Relaxed point defects in Ba3Rh4Sn4 (I-43m)

Each is one defect in a periodic cell, named by the atoms that it adds and removes. Nearby atoms may have rearranged, and its site needn't be the most stable one. Unless it was free, the lattice is the bulk crystal's, which may come from another functional.

One interstitial N atom (Ba15NRh20Sn20), relaxed in r2SCAN with the lattice free:
56
Lattice="-8.2618 -8.3047 -0.0391 -8.2227 0 8.2227 4.0096 -4.1678 -28.8814" pbc="T T T"
Rh -1.04 -7.232 -25.716
Ba -0.084 -4.177 -24.761
Sn -6.777 -9.872 -23.231
Sn -1.638 -6.748 -23.173
Rh -3.222 -5.236 -21.723
Ba -4.27 -8.339 -20.724
Ba -0.095 -4.176 -20.637
Rh -11.489 -11.564 -19.72
Rh -5.269 -5.236 -19.676
Sn -5.794 -10.888 -19.106
Sn -2.665 -5.816 -19.119
Sn -9.944 -10.048 -18.176
Sn -6.719 -6.748 -18.092
Rh -7.343 -9.344 -17.597
Ba -4.193 -8.357 -16.555
Ba -4.183 -4.176 -16.549
Ba -0.046 -4.2 -16.5
Rh -9.366 -9.344 -15.574
Rh -7.261 -7.312 -15.492
Sn -6.755 -9.904 -14.986
Sn -10.875 -10.888 -14.025
Sn -5.75 -5.745 -13.982
Rh -3.16 -5.179 -13.434
Rh -5.216 -3.134 -13.447
Ba -8.324 -8.357 -12.424
Rh -5.203 -5.179 -11.391
Rh -3.151 -3.137 -11.382
Sn -9.858 -9.931 -9.866
Sn -6.734 -6.743 -9.898
Rh -7.268 -9.321 -9.319
Rh -9.341 -7.297 -9.35
Ba -4.146 -4.183 -8.29
Rh -9.311 -9.321 -7.277
Rh -7.284 -7.235 -7.293
Sn -9.889 -6.743 -6.743
Sn -5.719 -5.746 -5.728
Sn -2.589 -2.585 -5.728
Rh -5.19 -3.143 -5.199
Ba -12.426 -8.316 -4.211
Ba -8.287 -8.304 -4.196
Ba -8.282 -4.183 -4.154
Rh -5.174 -5.192 -3.13
Rh -3.137 -3.131 -3.145
Sn -10.837 -5.769 -2.622
Sn -5.719 -2.585 -2.598
Sn -6.701 -6.768 -1.634
Sn -1.612 -1.602 -1.621
Rh -9.307 -7.322 -1.093
Ba -12.41 -8.304 -0.073
Ba -8.239 -4.216 -0.025
Ba -4.247 -4.125 0.04
Sn -9.848 -6.768 1.514
Sn -6.708 -1.64 1.506
N -6.402 -3.91 1.812
Rh -11.345 -5.192 3.04
Ba -8.174 -4.125 3.967

One Sn vacancy (Ba15Rh20Sn19), relaxed in r2SCAN:
54
Lattice="-8.2613 0 8.2613 8.2613 8.2613 0 -28.9146 -4.1307 4.1307" pbc="T T T"
Sn -1.576 1.592 1.548
Sn 1.544 6.688 1.544
Sn -5.665 2.53 2.596
Sn -2.436 5.647 2.634
Rh -11.354 3.112 3.099
Rh -3.079 3.089 3.13
Rh -13.425 5.146 3.098
Rh -5.091 5.148 3.17
Ba -16.524 4.023 4
Ba -20.686 0.015 4.098
Ba -16.45 0.022 4.11
Ba -8.254 -0.037 4.119
Ba -8.221 4.164 4.064
Ba -12.358 -0.041 4.164
Ba -25.149 -0.386 4.52
Rh -27.97 -3.157 5.075
Rh -21.688 3.109 5.13
Rh -11.383 5.167 5.14
Rh -13.424 3.112 5.169
Rh -5.132 3.089 5.182
Rh -3.058 5.147 5.203
Sn -22.245 -2.557 5.691
Sn -19.082 2.577 5.702
Sn -10.822 2.588 5.7
Sn -5.627 5.647 5.825
Sn -18.138 -1.496 6.646
Sn -23.191 1.575 6.599
Sn -6.713 1.592 6.685
Sn -1.584 6.694 6.677
Sn -14.985 1.677 6.757
Rh -15.508 -1.003 7.215
Rh -9.325 1.018 7.198
Rh -17.556 1.056 7.228
Rh -25.724 1.215 7.321
Rh -23.562 -0.94 7.354
Ba -28.525 -0.386 7.896
Ba -16.902 4.537 7.882
Ba -8.414 4.176 8.109
Ba -20.674 0.022 8.333
Ba -12.404 -0.037 8.268
Ba -20.784 4.023 8.26
Ba -24.746 4.093 8.299
Ba -12.459 4.164 8.301
Rh -17.569 -1.003 9.276
Rh -23.731 1.057 9.314
Rh -15.481 1.051 9.303
Rh -25.691 -0.94 9.483
Sn -18.027 1.677 9.799
Sn -23.165 -1.687 9.88
Sn -31.422 -1.504 9.884
Sn -26.446 1.575 9.854
Sn -27.355 -2.557 10.8
Sn -22.185 2.519 10.86
Rh -27.915 3.109 11.357
